Relaxed crystal structures

Li2BaSi2 (I4/mmm), relaxed in r2SCAN:
{"group": "I4/mmm", "cell": {"a": 4.758, "c": 9.869}, "sites": [["Ba", "2a", 0, 0, 0], ["Li", "4d", 0, 0.5, 0.25], ["Si", "4e", 0, 0, 0.3851]]}

Li2RaSi2 (I4/mmm), relaxed in r2SCAN:
{"group": "I4/mmm", "cell": {"a": 4.882, "c": 9.837}, "sites": [["Ra", "2a", 0, 0, 0], ["Li", "4d", 0, 0.5, 0.25], ["Si", "4e", 0, 0, 0.3842]]}

RaZn2Si2 (I4/mmm), relaxed in r2SCAN:
{"group": "I4/mmm", "cell": {"a": 4.602, "c": 10.118}, "sites": [["Ra", "2a", 0, 0, 0], ["Zn", "4d", 0, 0.5, 0.25], ["Si", "4e", 0, 0, 0.3781]]}

RaZn2Si2 (I4/mmm), relaxed in PBE:
{"group": "I4/mmm", "cell": {"a": 4.622, "c": 10.153}, "sites": [["Ra", "2a", 0, 0, 0], ["Zn", "4d", 0, 0.5, 0.25], ["Si", "4e", 0, 0, 0.3785]]}

RaAg2Si2 (I4/mmm), relaxed in r2SCAN:
{"group": "I4/mmm", "cell": {"a": 4.689, "c": 10.398}, "sites": [["Ra", "2a", 0, 0, 0], ["Ag", "4d", 0, 0.5, 0.25], ["Si", "4e", 0, 0, 0.3853]]}

RaAu2Si2 (I4/mmm), relaxed in r2SCAN:
{"group": "I4/mmm", "cell": {"a": 4.653, "c": 10.301}, "sites": [["Ra", "2a", 0, 0, 0], ["Au", "4d", 0, 0.5, 0.25], ["Si", "4e", 0, 0, 0.377]]}

Li2AcSi2 (I4/mmm), relaxed in r2SCAN:
{"group": "I4/mmm", "cell": {"a": 4.399, "c": 11.036}, "sites": [["Ac", "2a", 0, 0, 0], ["Li", "4d", 0, 0.5, 0.25], ["Si", "4e", 0, 0, 0.3928]]}

Li2SrSi2 (I4/mmm), relaxed in r2SCAN:
{"group": "I4/mmm", "cell": {"a": 4.357, "c": 11.275}, "sites": [["Sr", "2a", 0, 0, 0], ["Li", "4d", 0, 0.5, 0.25], ["Si", "4e", 0, 0, 0.3989]]}

Ru2SiB2 (I4/mmm), relaxed in r2SCAN:
{"group": "I4/mmm", "cell": {"a": 4.113, "c": 6.256}, "sites": [["Si", "2a", 0, 0, 0], ["Ru", "4d", 0, 0.5, 0.25], ["B", "4e", 0, 0, 0.3718]]}

RaCu2Si2 (I4/mmm), relaxed in r2SCAN:
{"group": "I4/mmm", "cell": {"a": 4.205, "c": 12.141}, "sites": [["Ra", "2a", 0, 0, 0], ["Cu", "4d", 0, 0.5, 0.25], ["Si", "4e", 0, 0, 0.3377]]}

MgRu2Si2 (I4/mmm), relaxed in PBE:
{"group": "I4/mmm", "cell": {"a": 4.159, "c": 9.21}, "sites": [["Mg", "2a", 0, 0, 0], ["Ru", "4d", 0, 0.5, 0.25], ["Si", "4e", 0, 0, 0.3713]]}

LiRu2Si2 (I4/mmm), relaxed in PBE:
{"group": "I4/mmm", "cell": {"a": 4.057, "c": 9.666}, "sites": [["Li", "2a", 0, 0, 0], ["Ru", "4d", 0, 0.5, 0.25], ["Si", "4e", 0, 0, 0.3756]]}

Ru2ZnSi2 (I4/mmm), relaxed in r2SCAN:
{"group": "I4/mmm", "cell": {"a": 4.119, "c": 9.002}, "sites": [["Zn", "2a", 0, 0, 0], ["Ru", "4d", 0, 0.5, 0.25], ["Si", "4e", 0, 0, 0.3727]]}

LiRh2Si2 (I4/mmm), relaxed in PBE:
{"group": "I4/mmm", "cell": {"a": 4.047, "c": 9.609}, "sites": [["Li", "2a", 0, 0, 0], ["Rh", "4d", 0, 0.5, 0.25], ["Si", "4e", 0, 0, 0.3762]]}
